Relaxed crystal structures

KH2AsO4 (Fdd2), relaxed in HSE06:
{"group": "Fdd2", "cell": {"a": 11.01, "b": 10.851, "c": 7.237}, "sites": [["K", "8a", 0, 0, 0], ["H", "16b", 0.031, 0.1861, 0.6174], ["As", "8a", 0, 0, 0.4777], ["O", "16b", 0.0353, 0.3798, 0.125], ["O", "16b", 0.1275, 0.2857, 0.6061]]}

KH2AsO4 (I-42d), relaxed in HSE06:
{"group": "I-42d", "cell": {"a": 7.649, "c": 7.221}, "sites": [["K", "4b", 0, 0, 0.5], ["As", "4a", 0, 0, 0], ["O", "16e", 0.1544, 0.0934, 0.1346], ["H", "8d", 0.1512, 0.25, 0.125]]}

K3AsO4 (I-42m), relaxed in HSE06:
{"group": "I-42m", "cell": {"a": 6.528, "c": 7.123}, "sites": [["As", "2a", 0, 0, 0], ["K", "2b", 0, 0, 0.5], ["K", "4d", 0, 0.5, 0.25], ["O", "8i", 0.1502, 0.1502, 0.1369]]}

KAsO3 (C2221), relaxed in HSE06:
{"group": "C222_1", "cell": {"a": 7.475, "b": 11.151, "c": 4.356}, "sites": [["K", "4b", 0, 0.2965, 0.25], ["As", "4a", 0.1509, 0, 0], ["O", "4b", 0, 0.9278, 0.25], ["O", "8c", 0.257, 0.1111, 0.1637]]}

KHAs2O6 (C2), relaxed in HSE06:
{"group": "C2", "cell": {"a": 6.189, "b": 15.116, "c": 4.634, "beta": 130.66}, "sites": [["K", "2a", 0, 0.748, 0], ["H", "2b", 0, 0.6195, 0.5], ["As", "2a", 0, 0.0666, 0], ["As", "2b", 0, 0.927, 0.5], ["O", "4c", 0.8341, 0.0063, 0.1188], ["O", "4c", 0.2582, 0.129, 0.3641], ["O", "4c", 0.2402, 0.8759, 0.5221]]}

KHAs2O6 (C2), relaxed in HSE06:
{"group": "C2", "cell": {"a": 6.76, "b": 12.51, "c": 4.757, "beta": 107.9}, "sites": [["K", "2a", 0, 0.253, 0], ["H", "2b", 0, 0.3962, 0.5], ["As", "4c", 0.1625, -0.0189, 0.2997], ["O", "4c", 0.2512, 0.0871, 0.1874], ["O", "4c", 0.3225, 0.8868, 0.4926], ["O", "2a", 0, 0.9081, 0], ["O", "2b", 0, 0.0215, 0.5]]}

KHAs2O6 (P1), relaxed in HSE06:
{"group": "P1", "cell": {"a": 6.914, "b": 5.918, "c": 4.667, "alpha": 67.79, "beta": 89.27, "gamma": 105.32}, "sites": [["K", "1a", 0.639, 0.312, 0.243], ["H", "1a", 1.1576, 0.3505, 1.054], ["As", "1a", 0.2711, -0.2189, 0.9534], ["As", "1a", 0.9794, 0.8592, 0.4176], ["O", "1a", 0.0588, 0.6906, 0.2178], ["O", "1a", 0.9704, 0.1376, 1.1664], ["O", "1a", 0.2919, 0.4969, -0.025], ["O", "1a", 0.1984, -0.0639, 0.5935], ["O", "1a", 0.4742, 0.9745, -0.0139], ["O", "1a", 0.7854, 0.6512, 0.6566]]}

KH2AsO2 (Imm2), relaxed in HSE06:
{"group": "Imm2", "cell": {"a": 4.222, "b": 6.3, "c": 7.146}, "sites": [["As", "2a", 0, 0, 0], ["K", "2a", 0, 0, 0.4882], ["O", "4d", 0, 0.2239, 0.1244], ["H", "4c", 0.2807, 0, 0.8686]]}
